Relaxed structures: Im-3m Li(110) on P4/mbm V3B2(100)

6 cells of Li(110) on 3 of V3B2(100), with [1-1-1] along [001]; the film is strained by +0.4% and −0.2% in the plane and +0.0% along its normal. The learned potential PET-MAD placed the film on the substrate, for up to three pairs of terminations. DFT then relaxed up to 6 Å on each side of the interface, with the rest of the substrate held and the rest of the film rigid, and the same atoms of each slab alone.

The interface (B24Li30V36), relaxed in r2SCAN+rVV10:
90
Lattice="3.0025 0 0 0 17.0942 0 0 0 35.84" pbc="T T F"
V 0.001 0.188 7.075
V 0.001 5.886 7.075
V 0.001 11.584 7.075
B 3.001 2.226 7.764
B 3.001 7.924 7.764
B 3.001 13.622 7.764
V 1.5 3.823 8.045
V 1.5 9.521 8.045
V 1.5 15.219 8.045
V 1.501 0.963 8.807
V 1.501 6.661 8.807
V 1.501 12.359 8.807
B 3.002 5.029 9.175
B 3.002 10.727 9.175
B 3.002 16.425 9.175
V 0 2.857 9.857
V 0 8.555 9.857
V 0 14.253 9.857
B 0 0.626 10.476
B 0 6.324 10.476
B 0 12.022 10.476
V 1.502 4.685 10.867
V 1.502 10.383 10.867
V 1.502 16.081 10.867
V 1.501 1.834 11.679
V 1.501 7.532 11.679
V 1.501 13.231 11.679
B 3.002 3.483 12.055
B 3.002 9.182 12.055
B 3.002 14.88 12.055
V 0.001 5.692 12.697
V 3.002 11.39 12.697
V 3.002 17.088 12.697
B 0 2.217 13.311
B 0.001 7.915 13.311
B 3.002 13.613 13.311
V 1.502 3.878 13.719
V 1.501 9.576 13.72
V 1.5 15.274 13.719
V 1.501 1.004 14.501
V 1.503 6.702 14.5
V 1.499 12.4 14.502
B 0.004 5.073 14.949
B 3.001 10.771 14.951
B 3.001 16.469 14.95
V 0.002 2.849 15.506
V 0.001 8.548 15.508
V 3 14.245 15.507
B 0 0.667 16.189
B 0.004 6.365 16.187
B 3 12.063 16.189
V 1.509 4.717 16.583
V 1.499 10.414 16.587
V 1.497 16.111 16.584
V 1.506 1.922 17.242
V 1.504 7.619 17.241
V 1.497 13.317 17.243
B 0.014 3.479 17.598
B 3.001 9.174 17.605
B 2.993 14.872 17.601
Li 2.993 0.046 18.726
Li 0.017 5.753 18.728
Li 2.991 11.445 18.744
Li 1.56 3.488 19.371
Li 1.491 9.151 19.394
Li 1.461 14.867 19.387
Li 1.342 1.229 21.242
Li 1.721 6.862 21.318
Li 1.379 12.632 21.329
Li 0.216 4.128 21.776
Li 0.029 9.881 21.813
Li 2.763 15.676 21.784
Li 2.102 2.741 24.06
Li 0.101 5.59 24.06
Li 1.101 8.44 24.06
Li 2.102 11.289 24.06
Li 0.101 14.138 24.06
Li 1.101 16.986 24.06
Li 0.1 1.319 26.475
Li 1.101 4.168 26.475
Li 2.102 7.017 26.475
Li 0.1 9.866 26.475
Li 1.101 12.715 26.475
Li 2.102 15.564 26.475
Li 2.105 2.749 28.836
Li 0.103 5.598 28.836
Li 1.104 8.447 28.836
Li 2.105 11.296 28.836
Li 0.103 14.145 28.836
Li 1.104 16.994 28.836

The strained slab of Im-3m Li(110) alone (Li30), relaxed in r2SCAN+rVV10:
30
Lattice="3.0025 0 0 0 17.0942 0 0 0 23.04" pbc="T T F"
Li 2.11 2.783 6.746
Li 0.108 5.632 6.746
Li 1.109 8.481 6.746
Li 2.11 11.33 6.746
Li 0.108 14.179 6.746
Li 1.109 17.028 6.746
Li 0.106 1.353 9.106
Li 1.107 4.202 9.106
Li 2.108 7.051 9.106
Li 0.106 9.9 9.106
Li 1.107 12.749 9.106
Li 2.108 15.598 9.106
Li 2.107 2.774 11.517
Li 0.106 5.623 11.517
Li 1.107 8.472 11.517
Li 2.107 11.321 11.517
Li 0.106 14.17 11.517
Li 1.107 17.019 11.517
Li 0.105 1.352 13.932
Li 1.106 4.201 13.932
Li 2.107 7.05 13.932
Li 0.105 9.899 13.932
Li 1.106 12.748 13.932
Li 2.107 15.597 13.932
Li 2.11 2.782 16.294
Li 0.109 5.631 16.294
Li 1.109 8.48 16.294
Li 2.11 11.329 16.294
Li 0.109 14.178 16.294
Li 1.109 17.027 16.294

The interface (B24Li30V36), relaxed in r2SCAN+rVV10:
90
Lattice="3.0025 0 0 0 17.0942 0 0 0 34.56" pbc="T T F"
V 1.502 0.887 6.543
V 1.502 6.585 6.543
V 1.502 12.283 6.543
B 0 5.132 6.913
B 0 10.83 6.913
B 0 16.528 6.913
V 0.001 2.876 7.296
V 0.001 8.574 7.296
V 0.001 14.273 7.296
B 0.001 0.696 8.09
B 0.001 6.394 8.09
B 0.001 12.092 8.09
V 1.502 4.691 8.457
V 1.502 10.389 8.457
V 1.502 16.087 8.457
V 1.502 1.856 9.246
V 1.502 7.554 9.246
V 1.502 13.252 9.246
B 0 3.481 9.606
B 0 9.18 9.606
B 0 14.878 9.606
V 0 0.006 10.28
V 0 5.705 10.28
V 0 11.403 10.28
B 0 2.221 10.887
B 0 7.919 10.887
B 0 13.617 10.887
V 1.502 3.864 11.269
V 1.502 9.562 11.269
V 1.502 15.26 11.269
V 1.501 1.02 12.108
V 1.502 6.717 12.105
V 1.504 12.417 12.104
B 0 5.067 12.479
B 0.003 10.767 12.475
B 0.001 16.465 12.48
V 3.001 2.85 13.105
V 0.004 8.548 13.098
V 0.003 14.247 13.103
B 3.002 0.626 13.762
B 0.002 6.324 13.758
B 0.005 12.023 13.756
V 1.5 4.698 14.121
V 1.508 10.397 14.111
V 1.503 16.094 14.121
V 1.509 7.529 14.942
V 1.506 13.225 14.946
V 1.496 1.829 14.952
B 2.996 3.527 15.271
B 0.01 9.224 15.252
B 0.004 14.92 15.268
V 0.003 5.699 16.041
V 0.007 11.395 16.03
V 0.002 17.089 16.044
B 2.99 2.312 16.5
B 0.01 8.018 16.489
B 0.009 13.705 16.499
V 1.487 3.866 16.825
V 1.52 9.573 16.794
V 1.507 15.256 16.819
Li 1.493 1.403 18.042
Li 1.484 7.141 18.028
Li 1.534 12.762 18.046
Li 2.829 4.923 18.969
Li 0.15 10.403 18.972
Li 0.012 16.225 18.998
Li 0.24 2.873 20.797
Li 1.932 8.639 20.924
Li 1.088 14.352 20.913
Li 1.808 0.214 21.235
Li 1.068 5.895 21.238
Li 2.707 11.656 21.233
Li 0.93 1.617 23.486
Li 1.931 4.466 23.486
Li 2.932 7.315 23.486
Li 0.93 10.164 23.486
Li 1.931 13.013 23.486
Li 2.932 15.862 23.486
Li 1.931 0.194 25.902
Li 2.932 3.043 25.902
Li 0.93 5.892 25.902
Li 1.931 8.741 25.902
Li 2.932 11.59 25.902
Li 0.93 14.439 25.902
Li 0.933 1.625 28.263
Li 1.934 4.474 28.263
Li 2.935 7.323 28.263
Li 0.933 10.172 28.263
Li 1.934 13.021 28.263
Li 2.935 15.87 28.263

The interface (B24Li30V36), relaxed in r2SCAN+rVV10:
90
Lattice="3.0025 0 0 0 17.0942 0 0 0 34.56" pbc="T T F"
B 0 2.272 6.644
B 0 7.971 6.644
B 0 13.668 6.644
V 1.5 3.751 6.869
V 1.5 9.449 6.869
V 1.5 15.147 6.869
V 1.5 0.983 7.564
V 1.5 6.681 7.564
V 1.5 12.379 7.564
B 0.001 5.019 7.985
B 0.001 10.716 7.985
B 0.001 16.415 7.985
V 0.001 2.848 8.678
V 0.001 8.546 8.678
V 0.001 14.244 8.678
B 3.002 0.637 9.213
B 3.002 6.335 9.213
B 3.002 12.033 9.213
V 1.502 4.699 9.661
V 1.502 10.397 9.661
V 1.502 16.095 9.661
V 1.501 1.827 10.459
V 1.501 7.525 10.459
V 1.501 13.223 10.459
B 0 3.487 10.848
B 0 9.185 10.848
B 0 14.883 10.848
V 0 0.004 11.467
V 0 5.702 11.467
V 0 11.401 11.467
B 0.002 2.219 12.119
B 0 7.916 12.117
B 3.002 13.615 12.103
V 1.504 3.866 12.501
V 1.5 9.561 12.498
V 1.502 15.266 12.492
V 1.504 1.008 13.298
V 1.503 6.705 13.294
V 1.499 12.4 13.268
B 0.004 5.061 13.697
B 2.999 10.754 13.687
B 0.001 16.458 13.694
V 0.006 2.851 14.341
V 3 8.556 14.337
V 0 14.243 14.303
B 0.004 0.636 14.947
B 0.004 6.344 14.936
B 2.997 12.037 14.906
V 1.511 4.723 15.391
V 1.493 10.433 15.382
V 1.504 16.108 15.392
V 1.496 13.239 16.01
V 1.509 1.825 16.086
V 1.498 7.546 16.073
B 0.019 3.513 16.533
B 2.987 9.241 16.533
B 0 14.899 16.454
V 2.986 0.116 17.131
V 0.022 5.865 17.111
V 2.98 11.642 17.101
Li 1.56 3.992 18.162
Li 1.452 9.78 18.183
Li 1.507 15.131 18.158
Li 0.174 2.079 18.747
Li 2.837 7.816 18.757
Li 1.414 12.827 19.152
Li 0.576 5.54 20.421
Li 1.458 17.06 20.384
Li 2.812 10.959 20.628
Li 2.143 2.875 21.122
Li 1.345 8.394 21.149
Li 0.06 14.36 21.069
Li 0.359 1.425 23.358
Li 1.359 4.274 23.358
Li 2.36 7.123 23.358
Li 0.359 9.972 23.358
Li 1.359 12.821 23.358
Li 2.36 15.67 23.358
Li 1.359 0.003 25.773
Li 2.36 2.852 25.773
Li 0.358 5.7 25.773
Li 1.359 8.55 25.773
Li 2.36 11.399 25.773
Li 0.358 14.248 25.773
Li 0.361 1.433 28.135
Li 1.362 4.282 28.135
Li 2.363 7.131 28.135
Li 0.361 9.98 28.135
Li 1.362 12.829 28.135
Li 2.363 15.678 28.135
